Relaxed structures: amorphous Ni56P24Co20

A learned potential made each cell by melting and quenching, and DFT then relaxed it at 0 K.

A cell of the glass, with its volume free (20 Co, 56 Ni and 24 P atoms), relaxed in r2SCAN:
100
Lattice="10.2571 0 0 0 10.2571 0 0 0 10.2571" pbc="T T T"
Co 1.394 1.907 0.109
Ni 3.675 3.221 0.125
Ni 5.206 9.775 0.123
Ni 6.096 6.6 0.272
Ni 10.071 4.019 0.386
Ni 1.39 5.98 0.377
Ni 9.126 8.37 0.408
Co 7.623 4.708 0.52
Ni 2.304 8.096 0.723
Ni 9.537 0.696 0.944
Ni 3.813 5.721 0.885
P 9.51 6.14 0.871
Co 3 0.381 1.1
P 4.916 1.583 1.157
Ni 7.008 0.895 1.384
Co 6.867 8.655 1.425
Ni 4.491 8.036 1.642
P 0.63 9.347 1.724
Co 5.51 3.704 1.756
Ni 1.888 3.867 1.757
Ni 8.205 2.871 1.915
P 0.058 2.612 2.09
Co 7.888 6.663 2.257
Ni 0.34 7.26 2.392
Co 1.315 0.964 2.734
Ni 5.482 6.102 2.667
Co 4.99 10.216 2.733
Ni 3.616 2.313 2.833
P 3.735 4.59 2.831
P 7.172 4.628 2.803
Ni 2.592 6.561 2.839
Ni 8.917 8.917 2.762
Ni 9.671 4.847 2.855
Ni 2.506 9.055 2.944
P 7.244 10.121 3.291
Co 9.172 0.971 3.408
Ni 6.632 1.9 3.615
P 4.24 7.946 3.78
Co 6.462 8.178 3.758
Ni 1.968 4.485 4.19
Ni 0.128 2.876 4.264
Ni 5.43 3.899 4.282
P 0.903 6.458 4.411
Ni 0.483 9.075 4.447
Ni 9.004 7.035 4.456
Co 8.11 3.791 4.555
P 4.633 1.689 4.669
Ni 4.024 5.906 4.662
Ni 6.782 5.945 4.704
Ni 2.263 1.608 4.862
Ni 3.712 9.894 4.876
Ni 8.486 9.521 5.243
P 8.463 1.703 5.28
Ni 2.454 7.773 5.334
Ni 6.082 10.204 5.28
Ni 10.206 4.895 5.65
Ni 3.612 3.418 5.804
P 7.251 7.802 5.845
Co 5.051 7.98 5.811
P 1.774 9.975 5.937
Ni 6.424 2.292 6.067
Ni 0.178 1.445 6.24
P 1.396 3.311 6.177
P 6.749 4.456 6.258
Ni 0.24 7.257 6.436
Ni 2.261 5.498 6.489
Ni 4.84 5.25 6.723
Co 4.248 1.186 6.784
Ni 8.297 6.008 6.753
Ni 8.527 3.312 6.925
P 3.714 6.998 7.239
Ni 0.013 9.526 7.238
Ni 8.179 0.805 7.262
Ni 3.398 9.195 7.277
Ni 8.142 8.537 7.678
Ni 6.166 7.046 7.782
Ni 5.773 9.559 7.797
Ni 5.016 3.259 7.932
Ni 1.874 0.75 8.002
Co 2.728 2.993 7.987
P 6.208 1.373 8.116
Co 0.352 3.016 8.228
Co 0.422 5.544 8.272
Co 6.802 4.803 8.42
Ni 1.922 7.533 8.501
P 10.049 7.769 8.6
P 9.914 0.941 8.757
P 8.864 4.398 8.776
Ni 3.417 5.34 8.787
Co 4.072 1.21 9.14
Co 8.382 6.527 9.253
Ni 4.277 7.729 9.297
P 6.749 8.346 9.44
P 3.013 9.521 9.405
Ni 7.646 0.065 9.502
Ni 8.515 2.386 9.605
P 1.784 4.082 9.657
Ni 0.808 9.568 9.734
Co 6.179 2.55 9.932
P 5.322 4.624 9.941

A cell of the glass, with its volume free (20 Co, 56 Ni and 24 P atoms), relaxed in r2SCAN:
100
Lattice="10.2734 0 0 0 10.2734 0 0 0 10.2734" pbc="T T T"
P 5.467 0.927 0.066
P 6.038 3.803 0.149
Ni 1.469 4.299 0.156
Ni 6.255 5.962 0.153
Ni 8.707 5.866 0.277
P 5.836 8.093 0.32
Ni 9.56 3.52 0.559
Co 0.817 1.613 0.68
Ni 7.389 2.024 0.828
Co 0.565 9.356 0.833
Ni 7.004 9.858 0.959
Ni 4.38 9.653 1.135
Ni 3.213 2.458 1.163
Co 4.071 7.23 1.196
P 2.465 0.306 1.511
P 9.201 0.706 1.588
P 9.816 7.415 1.565
Ni 7.513 4.295 1.745
Ni 7.43 7.523 1.784
Ni 2.998 5.065 1.949
Ni 1.674 7.139 1.863
Ni 10.217 5.284 2.115
Ni 5.206 3.817 2.194
Co 5.372 1.274 2.351
Ni 1.214 3.238 2.621
Ni 9.148 2.628 2.731
Ni 9.037 9.075 2.744
Ni 5.631 6.218 2.768
Ni 0.784 0.547 2.972
P 8.245 5.844 2.97
Ni 7.598 0.753 3.134
Ni 2.854 8.973 3.084
Co 5.729 9.023 3.094
P 3.336 3.329 3.164
P 3.462 6.838 3.242
P 6.902 2.767 3.291
Ni 3.287 1.123 3.528
Ni 1.604 5.376 3.957
Ni 10.124 7.131 3.96
Co 7.34 7.356 4.242
Co 6.854 4.695 4.315
P 0.966 9.008 4.264
Ni 9.506 4.68 4.445
Co 4.068 5.069 4.447
P 0.228 2.279 4.459
Co 5.034 2.798 4.56
P 7.389 9.489 4.61
Ni 9.425 0.166 4.819
Co 5.641 0.559 4.842
Co 4.969 7.45 4.821
Co 2.243 3.045 5.001
Ni 8.359 2.505 5.093
Ni 2.449 7.373 5.195
Co 1.468 0.588 5.408
Ni 3.693 9.534 5.425
P 8.754 6.444 5.672
P 3.514 1.444 5.787
P 5.62 4.567 6.042
P 2.366 5.021 5.96
Ni 0.484 8.481 6.29
Ni 8.3 8.495 6.274
Co 0.443 5.901 6.437
Ni 7.569 0.533 6.479
Co 0.199 3.455 6.452
Ni 6.651 6.487 6.47
Ni 5.89 8.899 6.582
Ni 8.167 4.551 6.722
Ni 6.393 2.676 6.847
Ni 4.106 6.057 6.771
Ni 3.928 3.455 6.892
Co 9.985 0.567 7.191
P 3.934 8.229 7.226
Ni 4.87 0.804 7.253
P 8.549 2.374 7.328
Ni 2.045 1.998 7.45
Ni 2.392 9.734 7.561
Ni 2.032 7.182 7.922
Co 9.33 7.118 7.959
Co 1.936 4.644 8.076
Ni 5.806 4.804 8.226
P 8.269 9.424 8.221
Ni 9.895 4.904 8.641
P 7.721 5.723 8.624
Ni 6.864 7.751 8.626
Ni 10.257 2.581 8.74
Co 0.356 8.928 8.665
Ni 6.951 0.941 8.757
P 1.093 0.67 8.974
Ni 5 2.544 8.989
Ni 4.41 6.974 8.994
Ni 4.997 9.377 8.961
Co 7.865 3.493 9.134
P 2.846 2.993 9.246
Ni 3.223 0.83 9.599
Ni 9.188 0.531 9.717
Ni 0.564 6.851 9.924
Ni 4.027 4.653 10.006
Ni 2.571 8.632 9.982
P 2.606 6.311 10.111
Ni 8.723 8.378 10.164

A cell of the glass, with its volume free (20 Co, 56 Ni and 24 P atoms), relaxed in r2SCAN:
100
Lattice="10.2841 0 0 0 10.2841 0 0 0 10.2841" pbc="T T T"
P 6.341 2.923 0.06
Ni 1.822 5.733 0.136
Ni 8.39 6.566 0.241
Ni 4.949 7.668 0.159
Ni 0.583 8.017 0.23
P 6.328 9.669 0.236
P 2.869 3.723 0.266
Ni 0.199 0.573 0.376
Co 0.627 3.324 0.651
Ni 2.398 9.751 0.772
Co 8.734 2.282 0.885
P 2.849 7.505 1.036
P 10.018 5.321 1.072
Ni 4.174 5.526 1.186
P 6.414 6.309 1.401
Co 6.537 1.258 1.482
Co 4.658 3.03 1.521
Ni 2.409 1.962 1.61
Ni 7.21 4.111 1.719
P 9.286 8.226 1.705
Co 7.069 8.316 1.752
Ni 4.68 9.66 1.779
Ni 8.583 0.026 2.087
Ni 2.188 4.479 2.289
Ni 0.916 6.677 2.293
Ni 0.204 1.632 2.532
Ni 8.519 6.342 2.626
Ni 4.834 7.497 2.644
Ni 9.651 4.015 2.698
Ni 0.531 9.41 2.718
P 4.8 1.209 2.886
Co 2.634 8.337 3.017
Co 2.699 0.324 3.159
P 4.172 4.372 3.186
Ni 5.913 5.518 3.34
Ni 8.157 2.032 3.352
Ni 6.465 10.003 3.501
Ni 5.905 2.958 3.666
P 1.185 3.21 3.654
Co 3.331 2.527 3.939
Ni 3.146 6.15 3.901
P 9.578 0.415 4.117
Co 8.793 8.598 4.105
Ni 7.825 4.422 4.154
Ni 6.632 7.677 4.278
Co 4.384 9.149 4.394
Ni 0.992 5.17 4.473
Co 0.72 7.538 4.477
Ni 1.023 1.53 4.905
Co 9.119 6.231 4.954
Co 1.772 9.625 5.113
Ni 5.262 1.177 5.245
Ni 9.687 3.35 5.18
P 7.393 2.659 5.347
Ni 4.642 4.54 5.325
Co 7.71 0.412 5.355
P 6.595 5.738 5.385
P 2.777 7.695 5.369
P 3.102 1.097 5.657
Co 4.793 7.093 5.851
Ni 2.291 3.356 6.036
Co 5.975 9.164 6.117
P 9.472 8.117 6.243
Ni 9.962 10.207 6.359
Ni 2.656 5.763 6.497
Ni 8.05 4.559 6.648
Ni 7.565 7.181 6.661
Ni 0.242 5.259 6.769
Co 3.552 9.273 6.822
Co 1.231 7.894 6.918
Ni 6.091 2.932 7.11
P 0.348 3.079 7.072
Ni 8.532 1.954 7.165
P 6.259 0.74 7.28
Ni 1.637 1.189 7.282
P 4.007 3.973 7.307
Ni 5.807 5.442 7.451
Ni 4.129 1.497 7.604
Ni 7.939 9.497 7.592
P 4.865 7.531 8.005
Ni 1.941 4.046 8.445
P 1.375 6.342 8.368
Ni 9.494 7.411 8.359
P 7.948 5.756 8.492
P 9.41 0.409 8.684
Ni 0.939 9.556 8.654
Co 5.247 9.597 8.651
Ni 3.791 5.794 8.821
Ni 6.855 7.669 8.921
P 3.082 10.245 8.908
Ni 10.092 2.414 8.991
Ni 7.857 3.576 8.977
Ni 2.819 8.03 9.086
Ni 9.956 5.022 9.195
Ni 7.214 1.063 9.293
Co 4.524 3.442 9.291
Ni 2.175 1.781 9.588
Ni 6.213 5.222 9.862
Ni 8.543 9.213 10.091
Ni 4.511 1.089 10.259

A cell of the glass, with its volume free (20 Co, 56 Ni and 24 P atoms), relaxed in r2SCAN:
100
Lattice="10.2927 0 0 0 10.2927 0 0 0 10.2927" pbc="T T T"
P 2.635 2.617 0.088
Co 9.642 6.358 0.123
Co 7.317 10.246 0.078
Co 5.983 2.25 0.208
Ni 10.204 2.641 0.218
Ni 7.668 4.023 0.337
P 3.253 7.373 0.311
Co 0.455 8.59 0.373
Ni 5.239 6.535 0.657
Co 1.458 0.6 0.895
P 0.601 4.861 1.096
P 9.434 0.052 1.22
P 5.354 0.346 1.16
Co 2.957 4.763 1.251
Ni 8.518 8.356 1.307
Ni 8.209 1.882 1.381
Co 1.516 6.842 1.549
Ni 7.487 6.077 1.566
Ni 2.975 9.013 1.733
Ni 5.369 4.313 1.794
Co 3.878 2.087 1.856
Ni 6.123 8.61 1.906
Co 1.602 2.846 2.035
Ni 9.518 3.808 2.371
P 7.328 3.744 2.454
Ni 9.693 6.716 2.716
Ni 0.669 9.032 2.723
Ni 6.107 1.919 2.756
Ni 10.134 1.242 2.888
Ni 2.311 0.784 3.148
Ni 7.879 10.233 3.055
P 7.722 7.479 3.24
Ni 4.589 10.275 3.172
Ni 1.165 4.965 3.347
Ni 3.204 6.386 3.267
P 4.464 8.132 3.313
Ni 5.736 6.341 3.351
Ni 3.431 3.815 3.5
Ni 8.015 5.287 3.871
P 1.168 7.202 3.949
Ni 8.239 2.473 4.106
Ni 6.025 3.919 4.298
Ni 1.286 2.643 4.387
Co 6.348 8.678 4.392
Ni 2.698 8.827 4.424
P 6.184 0.626 4.528
Co 9.23 8.567 4.511
P 9.896 3.951 4.615
P 9.096 0.578 4.833
Co 4.433 1.963 4.758
P 4.36 5.192 4.827
Ni 0.793 10.233 4.885
Ni 9.911 6.061 5.231
P 2.701 0.829 5.328
Co 4.391 7.285 5.386
Ni 2.229 5.876 5.534
Ni 6.467 5.857 5.93
Ni 6.636 2.204 5.973
Ni 2.865 3.465 6
Ni 8.252 4.063 6.021
Ni 0.88 7.966 6.025
Co 4.579 9.769 5.988
Ni 7.396 10.046 6.133
P 6.1 7.991 6.44
Co 8.29 7.717 6.474
Ni 1.024 1.728 6.588
Ni 8.853 1.795 6.69
P 4.915 3.05 6.823
Ni 0.538 4.178 6.755
Co 9.753 9.762 6.888
Ni 4.284 5.167 7.005
Ni 2.082 9.79 7.056
Ni 3.548 1.441 7.286
P 8.158 5.703 7.335
Co 3.142 7.606 7.44
P 2.137 5.448 7.654
Ni 10.161 6.516 7.711
Ni 6.592 4.001 8.005
P 7.968 0.304 8.175
Ni 5.891 1.346 8.209
Ni 5.389 6.95 8.249
Ni 6.355 9.166 8.22
P 4.171 9.823 8.188
P 10.234 2.6 8.272
P 0.627 8.58 8.327
Ni 9.204 4.445 8.77
Ni 1.677 1.427 8.876
Ni 4.236 3.25 8.936
Ni 8.706 8.32 8.927
Ni 8.14 2.214 9.105
Ni 3.638 5.584 9.323
Ni 7.39 6.061 9.346
Ni 1.561 6.822 9.348
Ni 9.853 0.258 9.356
Ni 1.426 4.214 9.371
Co 2.417 9.244 9.481
Co 3.949 0.943 9.881
P 5.625 4.659 9.908
P 6.813 7.976 10.134
Co 4.795 8.885 10.104
